Relaxed structures from a DFT study of a free-standing 1 nm diameter [0001] nanowire of Os (P63/mmc); 24 atoms per repeat

They can include metastable forms, forms that only their symmetry keeps from distorting, and reference structures, such as a clean host or a free molecule. Many lattices were held, and may come from another functional.

A wire (24 Os atoms), relaxed in PBEsol:
24
Lattice="4.3192 0 0 0 19.4 0 0 -9.7 16.8009" pbc="T F F"
Os 3.233 3.637 4.557
Os 3.235 6.247 4.682
Os 1.073 4.711 5.236
Os 1.075 7.355 5.318
Os 1.077 2.11 5.444
Os 3.236 2.169 6.714
Os 3.234 4.856 6.828
Os 3.236 7.649 6.922
Os 1.077 8.779 7.508
Os 1.075 3.48 7.628
Os 1.075 6.202 7.601
Os 1.075 0.927 7.774
Os 3.234 0.932 9.05
Os 3.235 3.486 9.179
Os 3.235 6.208 9.192
Os 3.232 8.785 9.272
Os 1.073 7.657 9.864
Os 1.075 4.866 9.972
Os 1.072 2.18 10.102
Os 3.231 2.13 11.372
Os 3.235 7.374 11.469
Os 3.237 4.732 11.564
Os 1.076 6.268 12.112
Os 1.078 3.66 12.252

A wire (24 Os atoms), relaxed in PBEsol:
24
Lattice="4.3192 0 0 0 19.4 0 0 -9.7 16.8009" pbc="T F F"
Os 3.239 3.553 4.619
Os 3.239 6.147 4.619
Os 1.08 4.85 5.259
Os 1.08 2.224 5.387
Os 1.08 7.476 5.387
Os 3.239 2.129 6.83
Os 3.239 4.85 6.827
Os 3.239 7.571 6.83
Os 1.08 0.927 7.633
Os 1.08 3.487 7.614
Os 1.08 6.213 7.614
Os 1.08 8.773 7.633
Os 3.239 0.927 9.168
Os 3.239 3.487 9.187
Os 3.239 6.213 9.187
Os 3.239 8.773 9.168
Os 1.08 2.129 9.971
Os 1.08 4.85 9.974
Os 1.08 7.571 9.971
Os 3.239 2.224 11.414
Os 3.239 7.476 11.414
Os 3.239 4.85 11.542
Os 1.08 3.553 12.182
Os 1.08 6.147 12.182

A wire (24 Os atoms), relaxed in r2SCAN:
24
Lattice="4.3192 0 0 0 19.4 0 0 -9.7 16.8009" pbc="T F F"
Os 3.233 3.645 4.535
Os 3.235 6.268 4.673
Os 1.074 4.701 5.22
Os 1.075 7.351 5.294
Os 1.076 2.088 5.44
Os 3.236 2.161 6.697
Os 3.234 4.852 6.819
Os 3.236 7.67 6.923
Os 1.077 8.795 7.488
Os 1.075 3.475 7.619
Os 1.075 6.214 7.6
Os 1.075 0.909 7.787
Os 3.234 0.913 9.036
Os 3.234 3.48 9.189
Os 3.234 6.218 9.193
Os 3.232 8.8 9.29
Os 1.074 7.678 9.861
Os 1.075 4.861 9.982
Os 1.073 2.171 10.12
Os 3.232 2.105 11.377
Os 3.235 7.37 11.492
Os 3.236 4.719 11.581
Os 1.075 6.289 12.12
Os 1.078 3.668 12.273

A wire (24 Os atoms, net moment 3.8 μB), relaxed in r2SCAN:
24
Lattice="4.3192 0 0 0 19.4 0 0 -9.7 16.8009" pbc="T F F"
Os 3.234 3.638 4.532
Os 3.234 6.273 4.669
Os 1.074 4.704 5.224
Os 1.075 7.353 5.288
Os 1.076 2.089 5.433
Os 3.235 2.162 6.701
Os 3.234 4.859 6.82
Os 3.235 7.666 6.922
Os 1.076 8.801 7.493
Os 1.075 3.473 7.626
Os 1.075 6.209 7.595
Os 1.075 0.903 7.789
Os 3.234 0.907 9.034
Os 3.234 3.477 9.183
Os 3.234 6.214 9.198
Os 3.234 8.806 9.285
Os 1.074 7.674 9.862
Os 1.075 4.868 9.98
Os 1.074 2.172 10.116
Os 3.233 2.106 11.384
Os 3.235 7.371 11.498
Os 3.235 4.722 11.578
Os 1.075 6.294 12.124
Os 1.076 3.661 12.275
